Relaxed structures from a DFT study of Ga on As's site at the Ga core of the 90° Shockley partial in GaAs (F-43m)

They can include metastable forms and reference structures, such as a clean host or a free molecule. Learned potentials proposed many of the starting structures, and made any amorphous part.

The defect in the dipole's cell (As287Ga289, charge +3, net moment 1 μB), relaxed in r2SCAN:
576
Lattice="19.6274 -19.6999 0.0151 21.968 19.6999 -0.0305 0 0 16.0337" pbc="T T T"
Ga 22.744 -15.994 0.015
As 15.689 -13.545 0.01
As 22.632 -13.54 0.009
Ga 18.007 -12.718 0.011
Ga 24.91 -12.683 0.011
As 10.98 -10.285 0.016
As 17.969 -10.257 0.008
As 24.88 -10.239 0.005
Ga 20.286 -9.439 0.005
As 20.315 -6.978 0.004
As 27.195 -6.969 -0.001
Ga 15.683 -6.161 0.011
Ga 22.632 -6.153 0.001
Ga 29.501 -6.182 0.016
Ga 8.612 -6.142 0.011
As 8.543 -3.669 0.002
As 15.79 -3.689 0.028
As 22.746 -3.692 -0.003
As 29.56 -3.729 0.008
Ga 3.82 -2.885 0.004
Ga 18.155 -2.878 0.008
As 18.449 -0.423 0.044
Ga 1.136 0.415 0.011
Ga 8.044 0.415 0.015
Ga 20.802 0.425 0.008
Ga 14.333 0.657 0.034
As 35.46 2.817 -0.001
As 21.118 2.868 -0.002
Ga 23.461 3.708 -0.007
Ga 37.773 3.699 -0.014
As 30.599 6.086 0.025
As 16.691 6.191 -0.003
As 23.574 6.16 -0.006
Ga 32.941 6.928 -0.006
Ga 19 6.992 -0.009
Ga 25.909 6.968 -0.002
As 12.135 9.445 -0.015
As 19.019 9.437 -0.003
As 25.948 9.43 -0.006
Ga 14.434 10.231 0.022
Ga 28.277 10.243 0.007
Ga 21.32 10.261 -0.012
As 21.284 12.715 -0.015
As 28.259 12.714 -0.012
Ga 16.697 13.474 -0.013
Ga 23.588 13.533 -0.019
Ga 18.865 16.799 -0.025
As 3.488 -0.429 0.06
Ga 30.586 3.604 0.079
As 14.409 12.663 0.065
Ga 31.876 -3.008 0.211
As 32.44 -0.622 0.719
As 34.736 -0.616 1.735
Ga 10.969 0.745 1.697
As 12.155 -3.621 1.939
As 28.779 -0.474 1.941
Ga 24.302 0.427 1.93
As 10.934 3.132 1.887
As 17.005 -16.824 2.009
Ga 19.307 -15.99 2.014
As 19.18 -13.539 2.011
As 26.063 -13.526 2.001
Ga 14.475 -12.767 2.014
Ga 21.481 -12.716 2.01
As 14.465 -10.285 2.01
As 21.44 -10.262 2.006
As 28.302 -10.227 1.993
Ga 16.796 -9.45 2.014
Ga 30.612 -9.479 1.998
Ga 9.81 -9.442 2.021
Ga 23.738 -9.432 2.007
As 30.605 -7.059 2.004
As 9.812 -6.957 2.011
As 16.83 -6.977 2.02
As 23.763 -6.98 2.002
Ga 19.166 -6.164 2.009
Ga 26.064 -6.162 2
Ga 12.15 -6.105 1.962
As 5.026 -3.698 2.012
As 19.281 -3.7 2.015
As 26.155 -3.709 1.994
Ga 35.113 -3.033 2.004
Ga 7.35 -2.869 2.038
Ga 14.551 -2.865 1.989
Ga 21.622 -2.867 1.999
Ga 28.462 -2.927 2.008
As 21.938 -0.418 1.984
Ga 4.681 0.419 2.039
Ga 17.286 0.427 2.035
Ga 39.307 0.426 1.969
As 4.28 2.865 1.999
As 17.654 2.867 2.004
As 24.618 2.869 1.984
Ga 34.164 3.557 2.004
Ga 6.539 3.728 1.975
Ga 19.99 3.697 1.997
Ga 27 3.66 1.992
Ga 13.229 3.859 2.013
As 20.107 6.15 1.998
As 27.078 6.125 1.996
As 34.104 6.054 1.991
As 13.266 6.269 1.99
Ga 29.43 6.916 2.035
Ga 15.576 7.011 2.007
Ga 22.425 6.981 1.996
Ga 8.692 7.051 1.957
As 15.583 9.439 2.021
As 22.464 9.437 1.995
As 29.453 9.399 2.01
Ga 17.878 10.252 2.004
Ga 24.782 10.255 1.994
As 17.84 12.696 2.002
As 24.758 12.716 1.987
Ga 20.128 13.526 1.992
Ga 27.077 13.536 1.991
As 20.023 15.979 1.979
Ga 22.306 16.812 1.976
As 22.007 19.271 1.985
Ga 32.893 -6.287 2.112
As 7.09 -0.394 2.112
As 14.826 -0.386 2.137
As 31.709 2.764 2.133
As 32.857 -3.861 2.237
Ga 31.03 0.394 2.445
Ga 11.002 -0.469 3.742
As 38.102 -0.432 3.909
Ga 27.632 0.403 3.896
Ga 35.712 0.411 3.874
As 20.474 -16.829 4.014
Ga 22.761 -15.997 4.016
As 15.684 -13.556 4.013
As 22.632 -13.548 4.013
Ga 18.004 -12.727 4.012
Ga 24.916 -12.72 4.008
As 10.977 -10.294 4.023
As 17.97 -10.267 4.011
As 24.868 -10.275 4.007
Ga 27.153 -9.455 4.001
Ga 13.299 -9.426 4.006
Ga 20.286 -9.446 4.009
As 20.319 -6.988 4.006
As 27.153 -7.027 4.004
As 13.312 -6.938 3.99
Ga 29.463 -6.321 4.009
Ga 22.632 -6.158 4.004
Ga 8.616 -6.147 4.022
Ga 15.657 -6.128 4.014
As 29.455 -3.91 3.996
As 36.249 -3.761 4.027
As 8.595 -3.681 4.021
As 22.744 -3.702 3.998
As 15.728 -3.648 4.016
Ga 3.815 -2.894 4.014
Ga 18.112 -2.87 4.005
Ga 25.06 -2.873 3.993
Ga 10.957 -2.85 3.978
As 3.53 -0.432 4.016
As 18.4 -0.416 4.032
As 25.326 -0.422 3.966
Ga 1.186 0.42 3.996
Ga 20.793 0.421 3.991
As 28.14 2.822 4.019
As 35.43 2.849 3.991
As 7.666 2.922 3.998
As 14.242 2.919 4
As 21.114 2.864 3.994
Ga 16.568 3.713 4.01
Ga 23.461 3.695 3.987
Ga 37.77 3.688 3.974
Ga 9.857 3.898 3.952
As 16.668 6.161 4.012
As 23.573 6.151 3.995
As 9.846 6.305 3.968
Ga 32.94 6.916 4.005
Ga 18.978 6.973 4.002
Ga 25.909 6.961 3.996
Ga 12.143 7.065 3.999
As 19.012 9.422 4.004
As 25.946 9.424 3.996
As 12.133 9.481 4.005
Ga 14.446 10.221 4.035
Ga 28.275 10.238 4.007
Ga 21.314 10.253 4
As 21.282 12.708 3.996
As 28.261 12.708 3.995
Ga 16.699 13.493 4.014
Ga 23.586 13.527 3.992
As 23.481 15.984 3.982
Ga 18.868 16.818 3.976
Ga 8.301 0.529 4.086
Ga 13.546 0.547 4.118
Ga 30.569 3.597 4.129
As 30.592 6.079 4.069
As 14.429 12.643 4.076
Ga 31.666 -3.036 4.24
As 31.147 -0.635 4.767
As 28.84 -0.62 5.755
Ga 10.838 0.757 5.787
As 34.789 -0.481 5.921
Ga 39.281 0.418 5.921
As 16.983 -16.83 6.01
Ga 19.294 -16.001 6.013
As 19.171 -13.548 6.017
As 26.065 -13.516 6.016
Ga 14.513 -12.723 6.018
Ga 21.474 -12.726 6.015
As 14.484 -10.256 6.007
As 21.432 -10.271 6.014
As 28.305 -10.221 6.01
Ga 30.61 -9.456 6.03
Ga 9.811 -9.447 6.033
Ga 16.81 -9.436 6.011
Ga 23.73 -9.443 6.007
As 9.814 -6.961 6.027
As 16.84 -6.97 6.001
As 23.75 -6.994 6.008
As 30.604 -7.033 6.036
Ga 19.173 -6.159 6.005
Ga 26.051 -6.19 6.008
Ga 12.157 -6.123 6.016
As 5.02 -3.709 6.019
As 19.285 -3.699 5.994
As 26.116 -3.748 6.005
As 12.179 -3.642 5.986
Ga 28.419 -3.022 5.982
Ga 7.338 -2.877 6.006
Ga 21.625 -2.868 5.997
Ga 35.088 -2.941 6.014
Ga 14.56 -2.817 6.036
As 7.025 -0.404 6.007
As 21.925 -0.418 5.986
Ga 4.652 0.421 6.003
Ga 17.231 0.429 6.029
Ga 24.263 0.437 5.979
As 4.283 2.869 6.003
As 17.663 2.864 6.008
As 24.596 2.877 5.998
As 10.954 3.132 5.991
Ga 6.541 3.74 6.01
Ga 19.996 3.694 5.999
Ga 26.963 3.687 5.994
Ga 34.244 3.676 6.034
Ga 13.258 3.862 5.999
As 20.111 6.15 6.005
As 27.065 6.144 6.008
As 34.158 6.135 6.008
As 13.269 6.272 6.007
Ga 29.413 6.944 6.047
Ga 15.578 7.016 6.022
Ga 22.429 6.977 6
Ga 8.699 7.053 5.987
As 15.587 9.443 6.039
As 22.467 9.434 6.003
As 29.447 9.417 6.02
Ga 17.885 10.245 6.009
Ga 24.785 10.249 6.002
As 17.852 12.685 6.007
As 24.758 12.711 5.997
Ga 20.133 13.537 5.998
Ga 27.075 13.526 5.998
As 20.027 15.992 5.984
Ga 22.313 16.822 5.984
As 22.018 19.282 5.954
Ga 32.902 -6.275 6.09
As 14.779 -0.335 6.099
As 31.912 2.817 6.147
As 32.871 -3.845 6.168
Ga 32.558 0.439 6.452
Ga 10.873 -2.881 7.939
As 10.359 -0.417 7.861
As 25.476 -0.418 7.921
Ga 27.88 0.417 7.887
Ga 35.95 0.386 7.875
As 20.464 -16.83 8.015
Ga 22.749 -15.998 8.016
As 15.689 -13.545 8.024
As 22.634 -13.542 8.017
Ga 18.007 -12.719 8.023
Ga 24.91 -12.682 8.007
As 10.98 -10.286 8.039
As 17.969 -10.258 8.018
As 24.88 -10.237 8.011
Ga 13.312 -9.454 8.019
Ga 20.286 -9.439 8.016
Ga 27.171 -9.405 8.009
As 13.347 -6.98 7.998
As 20.316 -6.979 8.012
As 27.194 -6.965 8.015
Ga 8.608 -6.152 8.03
Ga 15.685 -6.158 8.007
Ga 22.632 -6.153 8.011
Ga 29.501 -6.182 8.033
As 36.241 -3.785 8.002
As 8.534 -3.679 8.034
As 15.794 -3.688 7.986
As 22.746 -3.692 8.004
As 29.56 -3.729 8.026
Ga 3.835 -2.875 8.029
Ga 18.157 -2.877 8.001
Ga 25.066 -2.857 8.001
As 3.564 -0.413 8.035
As 18.465 -0.425 7.969
As 38.255 -0.437 7.959
Ga 1.185 0.417 8.002
Ga 20.81 0.425 7.976
As 35.46 2.817 8.015
As 7.651 2.906 8.022
As 21.123 2.869 8.001
As 28.175 2.851 7.975
As 14.323 3.039 8.023
Ga 23.463 3.709 8.001
Ga 37.774 3.699 8
Ga 16.64 3.765 8.017
Ga 9.853 3.874 8.02
As 30.598 6.086 8.044
As 16.704 6.199 8.022
As 23.575 6.161 8.008
As 9.837 6.285 7.997
Ga 32.94 6.928 8.015
Ga 12.137 7.044 8.016
Ga 19.007 7.001 8.013
Ga 25.909 6.969 8.013
As 19.026 9.445 8.017
As 25.947 9.43 8.011
As 12.135 9.46 8.013
Ga 14.438 10.238 8.045
Ga 28.276 10.241 8.023
Ga 21.327 10.269 8.008
As 21.292 12.724 8.004
As 28.256 12.711 8.01
Ga 16.7 13.478 8.005
Ga 23.596 13.542 8.002
As 23.497 16 7.992
Ga 18.868 16.801 7.992
Ga 7.994 0.454 8.081
Ga 30.585 3.604 8.097
As 14.411 12.669 8.085
Ga 31.875 -3.007 8.229
Ga 13.946 0.645 8.223
As 32.438 -0.621 8.738
Ga 11.581 0.677 9.613
As 34.736 -0.614 9.751
As 12.242 -3.621 9.908
Ga 24.309 0.429 9.932
As 17.007 -16.824 10.021
Ga 19.31 -15.99 10.023
As 19.181 -13.538 10.024
As 26.044 -13.489 10.009
Ga 14.478 -12.768 10.032
Ga 21.481 -12.715 10.021
As 14.469 -10.286 10.028
As 21.438 -10.26 10.019
As 28.296 -10.208 10.013
Ga 16.8 -9.451 10.024
Ga 30.608 -9.469 10.023
Ga 9.816 -9.427 10.044
Ga 23.736 -9.43 10.017
As 30.603 -7.051 10.025
As 16.835 -6.979 10.021
As 23.76 -6.977 10.016
As 9.829 -6.933 10.033
Ga 19.17 -6.164 10.018
Ga 26.059 -6.155 10.014
Ga 12.176 -6.113 9.976
As 5.047 -3.68 10.04
As 19.287 -3.699 10.012
As 26.149 -3.702 10.009
Ga 35.113 -3.031 10.021
Ga 14.657 -2.861 9.986
Ga 21.628 -2.864 10.006
Ga 28.458 -2.925 10.024
As 28.772 -0.471 9.959
As 15.154 -0.422 10.048
As 21.948 -0.414 9.969
Ga 17.471 0.437 10
Ga 39.322 0.428 9.973
As 4.248 2.867 10.014
As 17.711 2.882 10.014
As 24.622 2.873 9.995
As 10.973 3.011 9.981
Ga 34.165 3.557 10.021
Ga 20.026 3.711 10.01
Ga 27.002 3.665 10.007
Ga 6.481 3.776 9.992
Ga 13.224 3.878 10.018
As 27.082 6.131 10.012
As 34.106 6.054 10.01
As 20.128 6.162 10.015
As 13.276 6.283 10.029
Ga 15.586 7.017 10.028
Ga 22.44 6.993 10.014
Ga 8.679 7.075 9.983
As 15.588 9.445 10.042
As 22.476 9.448 10.014
As 29.461 9.411 10.028
Ga 17.882 10.258 10.022
Ga 24.793 10.267 10.014
As 17.844 12.701 10.02
As 24.771 12.729 10.008
Ga 20.131 13.532 10.009
Ga 27.09 13.555 10.015
As 20.027 15.984 9.996
Ga 22.31 16.818 9.992
As 22.031 19.278 9.977
Ga 32.893 -6.283 10.132
Ga 7.365 -2.816 10.069
Ga 4.686 0.425 10.063
Ga 29.434 6.924 10.053
As 7.083 -0.35 10.188
As 31.709 2.764 10.151
As 32.857 -3.857 10.256
Ga 31.024 0.395 10.463
As 11.837 -0.409 11.791
As 38.113 -0.429 11.917
Ga 27.623 0.406 11.915
Ga 35.719 0.411 11.887
As 20.457 -16.83 12.032
Ga 22.738 -15.992 12.036
As 15.688 -13.556 12.03
As 22.621 -13.544 12.03
Ga 18.007 -12.725 12.028
Ga 24.9 -12.706 12.026
As 10.982 -10.289 12.041
As 17.971 -10.263 12.028
As 24.86 -10.263 12.024
Ga 13.306 -9.425 12.026
Ga 20.288 -9.443 12.026
Ga 27.142 -9.438 12.017
As 20.316 -6.982 12.024
As 27.146 -7.013 12.021
As 13.326 -6.934 12.011
Ga 29.459 -6.314 12.028
Ga 22.63 -6.155 12.021
Ga 15.679 -6.148 12.026
Ga 8.676 -6.044 12.04
As 29.452 -3.905 12.014
As 36.249 -3.76 12.043
As 15.778 -3.674 12.025
As 22.738 -3.696 12.016
As 8.701 -3.526 12.043
Ga 3.81 -2.884 12.032
Ga 18.158 -2.874 12.021
Ga 25.055 -2.868 12.011
Ga 11.17 -2.818 11.957
As 3.511 -0.423 12.034
As 18.523 -0.424 12.024
As 25.313 -0.416 11.986
Ga 1.174 0.419 12.009
Ga 20.873 0.426 12.005
Ga 14.101 0.455 12.046
As 28.138 2.824 12.036
As 35.434 2.849 12.007
As 14.308 2.905 11.98
As 21.144 2.874 12.012
As 7.572 3.006 12.009
Ga 16.606 3.72 12.014
Ga 23.483 3.707 12.005
Ga 37.775 3.688 11.99
Ga 9.817 3.886 11.985
As 16.689 6.164 12.026
As 23.592 6.165 12.012
As 9.835 6.298 11.969
Ga 32.943 6.918 12.022
Ga 18.994 6.98 12.018
Ga 25.926 6.981 12.014
Ga 12.129 7.065 12.021
As 19.019 9.427 12.02
As 12.129 9.481 12.027
As 25.97 9.45 12.014
Ga 21.319 10.258 12.017
Ga 28.303 10.28 12.023
As 21.284 12.712 12.012
As 28.31 12.767 12.013
Ga 16.698 13.493 12.031
Ga 23.587 13.532 12.009
As 23.479 15.987 11.999
Ga 18.868 16.82 11.991
Ga 30.568 3.599 12.146
As 30.594 6.083 12.086
Ga 14.443 10.22 12.053
As 14.428 12.643 12.093
Ga 31.664 -3.034 12.257
Ga 8.093 0.623 12.268
As 31.142 -0.633 12.785
Ga 10.328 0.686 13.315
As 28.835 -0.618 13.773
As 34.793 -0.48 13.934
Ga 39.277 0.416 13.938
As 10.928 2.991 13.928
Ga 13.201 3.781 13.939
As 16.981 -16.831 14.031
Ga 19.291 -15.999 14.037
As 19.169 -13.545 14.038
As 26.044 -13.49 14.042
Ga 14.516 -12.723 14.035
Ga 21.472 -12.723 14.038
As 14.487 -10.255 14.027
As 21.43 -10.268 14.034
As 28.298 -10.209 14.017
Ga 30.605 -9.452 14.046
Ga 9.818 -9.43 14.044
Ga 16.813 -9.435 14.033
Ga 23.728 -9.442 14.032
As 16.842 -6.968 14.032
As 23.747 -6.992 14.029
As 9.83 -6.934 14.041
Ga 19.175 -6.158 14.03
Ga 26.047 -6.187 14.029
Ga 12.172 -6.1 14.033
As 5.021 -3.71 14.027
As 19.29 -3.695 14.031
As 26.112 -3.744 14.025
As 12.222 -3.601 14.045
Ga 28.415 -3.02 14
Ga 21.63 -2.864 14.025
Ga 35.088 -2.941 14.03
Ga 7.328 -2.841 14.028
As 21.927 -0.413 14.038
Ga 17.442 0.43 14.041
Ga 24.265 0.44 14.014
As 4.246 2.875 14.029
As 17.698 2.876 14.021
As 24.601 2.881 14.022
Ga 20.023 3.705 14.018
Ga 26.966 3.692 14.014
Ga 34.247 3.675 14.049
Ga 6.49 3.774 14.032
As 34.162 6.134 14.023
As 13.258 6.21 14.004
As 20.124 6.156 14.021
As 27.07 6.151 14.026
Ga 15.561 6.992 14.025
Ga 22.44 6.982 14.017
Ga 8.683 7.068 13.978
As 22.472 9.437 14.019
As 29.455 9.43 14.036
Ga 17.877 10.235 14.023
Ga 24.79 10.253 14.018
As 17.847 12.676 14.022
As 24.761 12.712 14.011
Ga 20.127 13.532 14.013
Ga 27.078 13.532 14.011
As 20.02 15.988 14
Ga 22.304 16.821 13.999
As 22.009 19.281 13.972
As 30.602 -7.03 14.053
Ga 32.901 -6.274 14.106
Ga 14.634 -2.888 14.062
As 6.846 -0.411 14.1
As 15.077 -0.431 14.072
Ga 4.539 0.421 14.078
Ga 29.418 6.953 14.063
As 15.578 9.424 14.052
As 32.871 -3.844 14.184
As 31.914 2.818 14.163
Ga 32.56 0.44 14.466
As 10.485 -0.33 15.635
Ga 27.88 0.417 15.909
Ga 35.95 0.384 15.893
Ga 9.824 3.882 15.901
As 20.458 -16.829 16.044
Ga 13.31 -9.447 16.034
Ga 27.172 -9.41 16.028
As 13.341 -6.97 16.022
As 36.239 -3.788 16.018
Ga 25.066 -2.858 16.025
Ga 10.861 -2.795 15.986
As 25.476 -0.418 15.951
As 38.253 -0.438 15.978
As 7.645 2.88 16.002
As 28.176 2.851 15.994
As 14.286 3.042 16.004
Ga 16.633 3.759 16.02
As 9.827 6.289 15.972
Ga 12.133 7.025 16.003
As 23.484 15.99 16.004
